Relaxed structures: P63/m Nb3Te4(10-10) on Fm-3m Cu(110)

2 cells of Nb3Te4(10-10) on 9 of Cu(110), with [0001] along [1-1-4]; the film is strained by +3.8% and −0.4% in the plane and −2.0% along its normal. The learned potential PET-MAD placed the film on the substrate, for up to three pairs of terminations. DFT then relaxed up to 6 Å on each side of the interface, with the rest of the substrate held and the rest of the film rigid, and the same atoms of each slab alone.

The interface (90 Cu, 24 Nb and 32 Te atoms), relaxed in r2SCAN+rVV10:
146
Lattice="2.5239 7.1388 0 -10.0957 3.5694 0 0 0 43.2" pbc="T T F"
Cu -3.782 1.783 6.985
Cu -1.258 1.783 6.985
Cu -8.83 5.352 6.985
Cu -6.306 5.352 6.985
Cu -3.782 5.352 6.985
Cu -1.258 5.352 6.985
Cu 1.266 5.352 6.985
Cu -6.306 8.921 6.985
Cu -3.782 8.921 6.985
Cu -10.092 3.568 8.12
Cu -7.568 3.568 8.12
Cu -5.044 3.568 8.12
Cu -2.52 3.568 8.12
Cu 0.004 3.568 8.12
Cu -7.568 7.137 8.12
Cu -5.044 7.137 8.12
Cu -2.52 7.137 8.12
Cu 0.004 7.137 8.12
Cu -3.781 1.785 9.418
Cu -1.257 1.785 9.418
Cu -8.829 5.354 9.418
Cu -6.305 5.354 9.418
Cu -3.781 5.354 9.418
Cu -1.257 5.354 9.418
Cu 1.267 5.354 9.418
Cu -6.305 8.924 9.418
Cu -3.781 8.924 9.418
Cu -10.094 3.569 10.653
Cu -7.57 3.569 10.653
Cu -5.046 3.569 10.653
Cu -2.523 3.569 10.653
Cu 0.001 3.569 10.653
Cu -7.57 7.139 10.653
Cu -5.046 7.139 10.653
Cu -2.523 7.139 10.653
Cu 0.001 7.139 10.653
Cu -3.786 1.785 11.891
Cu -1.262 1.785 11.891
Cu -8.834 5.354 11.891
Cu -6.31 5.354 11.891
Cu -3.786 5.354 11.891
Cu -1.262 5.354 11.891
Cu 1.262 5.354 11.891
Cu -6.31 8.924 11.891
Cu -3.786 8.923 11.891
Cu -7.576 3.572 13.142
Cu -5.042 7.14 13.147
Cu -2.523 7.138 13.137
Cu -5.047 3.568 13.154
Cu -2.519 3.562 13.159
Cu -0.002 3.57 13.171
Cu -7.575 7.145 13.158
Cu -0.003 7.136 13.178
Cu 2.521 7.131 13.162
Cu -3.782 1.785 14.416
Cu -1.264 1.76 14.433
Cu -3.784 5.34 14.395
Cu -1.259 5.343 14.429
Cu -8.841 5.358 14.406
Cu -6.306 5.364 14.39
Cu 1.25 5.353 14.441
Cu -6.31 8.925 14.405
Cu -3.785 8.941 14.401
Cu -7.579 3.586 15.634
Cu -2.526 7.139 15.583
Cu -5.026 7.16 15.639
Cu -2.502 3.538 15.666
Cu -5.053 3.582 15.674
Cu -0.01 3.551 15.696
Cu -0.02 7.102 15.738
Cu -7.578 7.151 15.672
Cu -7.572 10.684 15.682
Cu -3.784 1.817 16.948
Cu -3.736 5.289 16.899
Cu -8.861 5.373 16.943
Cu -6.317 5.392 16.864
Cu -6.316 8.893 16.933
Cu -3.755 8.992 16.95
Cu -1.267 1.721 16.969
Cu -1.251 5.271 17.003
Cu 1.254 5.318 17.022
Cu -2.477 7.139 17.941
Cu -7.66 3.622 18.031
Cu -4.922 7.115 18.063
Cu 2.491 7.109 18.123
Cu -2.493 3.403 18.216
Cu 0.014 3.518 18.175
Cu -7.535 7.103 18.171
Cu -5.1 3.777 18.25
Cu -0.028 7.123 18.264
Nb -4.352 1.768 19.68
Nb -3.229 5.444 19.657
Te -6.933 2.73 20.224
Te -5.923 6.347 20.223
Te -2.245 3.083 20.935
Te -1.029 6.599 21.012
Nb -4.865 4.091 21.502
Nb -3.698 7.51 21.518
Te -7.328 4.852 23.107
Te -6.072 8.421 23.107
Te -0.909 0.592 23.601
Te -4.842 1.991 23.582
Te 0.366 4.15 23.611
Te -3.578 5.553 23.635
Nb -2.15 3.051 24.112
Nb -0.895 6.602 24.104
Nb -8.482 3.244 25.07
Nb -7.221 6.814 25.07
Nb -5.657 4.294 25.237
Nb -4.395 7.863 25.237
Nb -1.868 0.938 26.201
Nb -0.607 4.508 26.201
Te -3.129 3.407 26.682
Te -9.283 5.551 26.665
Te -1.867 6.977 26.682
Te -8.021 9.121 26.665
Te -6.81 2.71 27.225
Te -5.548 6.28 27.225
Nb -9.277 3.554 28.763
Nb -8.015 7.124 28.763
Te -1.782 0.884 29.169
Te -0.52 4.453 29.169
Te -7.307 4.867 30.262
Te -6.045 8.437 30.262
Nb 0.192 2.2 30.67
Nb 1.454 5.769 30.67
Te -2.171 3.037 32.313
Te -0.909 6.606 32.313
Te -5.827 2.327 32.571
Te -4.565 5.896 32.571
Te -9.797 3.727 32.758
Te -8.535 7.297 32.758
Nb -7.106 4.788 33.176
Nb -5.844 8.357 33.176
Nb -3.404 1.464 34.268
Nb -2.142 5.034 34.268
Nb -0.439 2.426 34.375
Nb 0.823 5.996 34.375
Nb -6.673 2.626 35.125
Nb -5.411 6.196 35.125
Te -7.888 5.062 35.864
Te -6.626 8.631 35.864
Te -4.15 3.736 35.995
Te -2.888 7.306 35.995
Te -1.655 0.851 36.308
Te -0.393 4.421 36.308

The strained slab of P63/m Nb3Te4(10-10) alone (24 Nb and 32 Te atoms), relaxed in r2SCAN+rVV10:
56
Lattice="2.5239 7.1388 0 -10.0957 3.5694 0 0 0 30.24" pbc="T T F"
Nb -4.386 1.798 6.842
Nb -3.124 5.367 6.842
Te -6.901 2.684 6.882
Te -5.639 6.253 6.882
Te -2.262 3.054 8.09
Te -1 6.624 8.09
Nb -4.924 3.995 8.473
Nb -3.663 7.564 8.473
Te -7.331 4.826 10.101
Te -6.069 8.396 10.101
Te -0.912 0.565 10.643
Te -4.868 1.972 10.637
Te 0.35 4.134 10.643
Te -3.606 5.542 10.637
Nb -2.167 3.02 11.129
Nb -0.905 6.589 11.129
Nb -8.496 3.225 12.092
Nb -7.234 6.795 12.092
Nb -5.671 4.275 12.259
Nb -4.409 7.844 12.259
Nb -1.882 0.919 13.223
Nb -0.62 4.489 13.223
Te -3.142 3.388 13.704
Te -9.297 5.532 13.687
Te -1.88 6.958 13.704
Te -8.035 9.102 13.687
Te -6.824 2.691 14.247
Te -5.562 6.261 14.247
Nb -9.291 3.535 15.785
Nb -8.029 7.105 15.785
Te -1.796 0.865 16.191
Te -0.534 4.434 16.191
Te -7.321 4.848 17.284
Te -6.059 8.418 17.284
Nb 0.178 2.181 17.692
Nb 1.44 5.75 17.692
Te -2.185 3.018 19.336
Te -0.923 6.587 19.336
Te -5.841 2.308 19.593
Te -4.579 5.877 19.593
Te -9.81 3.708 19.78
Te -8.549 7.278 19.78
Nb -7.12 4.769 20.198
Nb -5.858 8.338 20.198
Nb -3.418 1.445 21.29
Nb -2.156 5.015 21.29
Nb -0.453 2.407 21.397
Nb 0.809 5.977 21.397
Nb -6.687 2.607 22.147
Nb -5.425 6.177 22.147
Te -7.902 5.043 22.886
Te -6.64 8.613 22.886
Te -4.164 3.717 23.017
Te -2.902 7.287 23.017
Te -1.669 0.832 23.33
Te -0.407 4.402 23.33

The interface (90 Cu, 24 Nb and 32 Te atoms), relaxed in r2SCAN+rVV10:
146
Lattice="2.5239 7.1388 0 -10.0957 3.5694 0 0 0 43.2" pbc="T T F"
Cu -3.782 1.783 6.944
Cu -1.258 1.783 6.944
Cu -8.83 5.352 6.944
Cu -6.306 5.352 6.944
Cu -3.782 5.352 6.944
Cu -1.258 5.352 6.944
Cu 1.266 5.352 6.944
Cu -6.306 8.921 6.944
Cu -3.782 8.921 6.944
Cu -10.092 3.568 8.079
Cu -7.568 3.568 8.079
Cu -5.044 3.568 8.079
Cu -2.52 3.568 8.079
Cu 0.004 3.568 8.079
Cu -7.568 7.137 8.079
Cu -5.044 7.137 8.079
Cu -2.52 7.137 8.079
Cu 0.004 7.137 8.079
Cu -3.781 1.785 9.376
Cu -1.257 1.785 9.376
Cu -8.829 5.354 9.376
Cu -6.305 5.354 9.376
Cu -3.781 5.354 9.376
Cu -1.257 5.354 9.376
Cu 1.267 5.354 9.376
Cu -6.305 8.924 9.376
Cu -3.781 8.924 9.376
Cu -10.094 3.569 10.611
Cu -7.57 3.569 10.611
Cu -5.046 3.569 10.611
Cu -2.523 3.569 10.611
Cu 0.001 3.569 10.611
Cu -7.57 7.139 10.611
Cu -5.046 7.139 10.611
Cu -2.523 7.139 10.611
Cu 0.001 7.139 10.611
Cu -3.786 1.785 11.85
Cu -1.262 1.785 11.85
Cu -8.834 5.354 11.85
Cu -6.31 5.354 11.85
Cu -3.786 5.354 11.85
Cu -1.262 5.354 11.85
Cu 1.262 5.354 11.85
Cu -6.31 8.924 11.85
Cu -3.786 8.923 11.85
Cu -7.569 3.567 13.126
Cu -5.048 3.571 13.125
Cu -2.522 3.57 13.111
Cu -0.002 3.571 13.103
Cu -7.571 7.135 13.123
Cu -5.039 7.14 13.135
Cu -2.529 7.139 13.121
Cu 0.002 7.142 13.114
Cu -7.567 10.702 13.111
Cu -1.256 5.357 14.348
Cu -3.786 1.784 14.363
Cu -1.257 1.782 14.356
Cu -8.834 5.346 14.359
Cu -6.306 5.362 14.377
Cu -3.785 5.362 14.383
Cu 1.265 5.35 14.364
Cu -6.308 8.917 14.365
Cu -3.781 8.922 14.387
Cu -7.561 3.561 15.643
Cu -5.043 3.58 15.647
Cu -2.527 3.573 15.612
Cu 0.008 3.56 15.601
Cu -2.508 7.148 15.64
Cu 0.006 7.135 15.622
Cu -7.57 10.696 15.622
Cu -7.575 7.143 15.65
Cu -5.053 7.153 15.678
Cu -1.268 5.359 16.838
Cu -3.785 1.79 16.882
Cu -1.27 1.776 16.86
Cu -8.807 5.324 16.868
Cu -6.296 5.368 16.899
Cu -3.793 5.409 16.902
Cu 1.261 5.356 16.897
Cu -6.294 8.923 16.89
Cu -3.772 8.91 16.916
Cu -2.524 3.61 18.033
Cu -0.018 3.551 18.03
Cu -7.49 3.572 18.113
Cu -5.002 3.574 18.103
Cu -7.563 7.117 18.118
Cu -0.048 7.151 18.077
Cu -7.546 10.683 18.082
Cu -2.576 7.131 18.154
Cu -5.039 7.165 18.245
Te 1.147 5.277 19.83
Te -0.11 1.726 19.955
Te -6.337 5.831 20.246
Te -1.247 8.062 20.252
Te -5.246 9.425 20.331
Te -2.607 4.528 20.365
Nb -5.215 3.312 20.913
Nb -3.84 7.088 20.909
Nb 1.124 3.305 21.853
Nb 2.361 6.773 21.856
Nb -1.79 2.245 22.041
Nb -0.504 5.811 22.012
Nb -5.466 5.59 22.929
Nb -4.22 9.141 22.955
Te -8.192 4.537 23.395
Te -6.914 8.088 23.422
Te -4.228 3.124 23.479
Te -2.952 6.694 23.487
Te -0.553 3.827 23.974
Te 0.703 7.39 23.979
Nb -8.246 6.561 25.506
Nb -6.984 10.13 25.506
Te -5.658 5.625 25.912
Te -4.396 9.195 25.912
Te -0.119 1.682 27.004
Te 1.143 5.251 27.004
Nb -7.628 4.32 27.413
Nb -6.366 7.889 27.413
Te -5.172 3.42 28.949
Te -3.91 6.989 28.949
Te -1.48 4.134 29.499
Te -7.624 6.333 29.507
Te -0.218 7.704 29.499
Te -6.362 9.902 29.507
Nb -0.212 1.691 29.979
Nb 1.05 5.26 29.979
Nb -4.011 5.035 30.937
Nb -2.749 8.604 30.937
Nb -6.811 4.057 31.104
Nb -5.548 7.627 31.104
Nb -0.503 3.808 32.069
Nb 0.759 7.377 32.069
Te -3.196 2.748 32.533
Te -1.934 6.318 32.533
Te -9.339 4.928 32.567
Te -8.078 8.498 32.567
Te -5.658 5.651 33.086
Te -4.396 9.221 33.086
Nb -3.223 4.776 34.655
Nb -1.961 8.345 34.655
Te -0.536 3.818 35.115
Te 0.726 7.388 35.115
Te -5.243 3.482 36.235
Te -3.981 7.051 36.235
Nb -2.737 2.59 36.288
Nb -1.475 6.16 36.288

The strained slab of P63/m Nb3Te4(10-10) alone (24 Nb and 32 Te atoms), relaxed in r2SCAN+rVV10:
56
Lattice="2.5239 7.1388 0 -10.0957 3.5694 0 0 0 30.24" pbc="T T F"
Te 0.023 1.602 6.947
Te 1.289 5.182 6.975
Te -1.219 8.076 7.166
Te -2.397 4.478 7.334
Te -6.155 5.803 7.386
Te -4.917 9.383 7.41
Nb -4.948 3.372 8.121
Nb -3.685 6.941 8.12
Nb -8.675 6.66 8.868
Nb -7.494 10.306 8.906
Nb -1.819 2.014 8.97
Nb -0.417 6.047 8.973
Nb -5.318 5.497 10.061
Nb -4.086 9.082 10.083
Te -8.035 4.463 10.5
Te -6.793 8.021 10.486
Te -4.083 3.025 10.686
Te -2.806 6.646 10.687
Te -0.422 3.772 10.765
Te 0.892 7.327 10.993
Nb -8.203 6.529 12.569
Nb -6.941 10.098 12.569
Te -5.615 5.594 12.975
Te -4.353 9.163 12.975
Te -0.077 1.65 14.068
Te 1.185 5.219 14.068
Nb -7.585 4.288 14.476
Nb -6.324 7.858 14.476
Te -5.13 3.388 16.012
Te -3.868 6.957 16.012
Te -1.438 4.103 16.562
Te -7.582 6.301 16.571
Te -0.176 7.672 16.562
Te -6.32 9.871 16.571
Nb -0.169 1.659 17.042
Nb 1.092 5.229 17.042
Nb -3.968 5.003 18.001
Nb -2.706 8.572 18.001
Nb -6.768 4.025 18.167
Nb -5.506 7.595 18.167
Nb -0.46 3.776 19.132
Nb 0.802 7.345 19.132
Te -3.154 2.716 19.597
Te -9.297 4.896 19.631
Te -1.892 6.286 19.597
Te -8.035 8.466 19.631
Te -5.616 5.62 20.149
Te -4.354 9.189 20.149
Nb -3.181 4.744 21.718
Nb -1.919 8.313 21.718
Te -0.494 3.787 22.178
Te 0.768 7.356 22.178
Te -5.201 3.45 23.298
Te -3.939 7.02 23.298
Nb -2.695 2.559 23.351
Nb -1.433 6.128 23.351
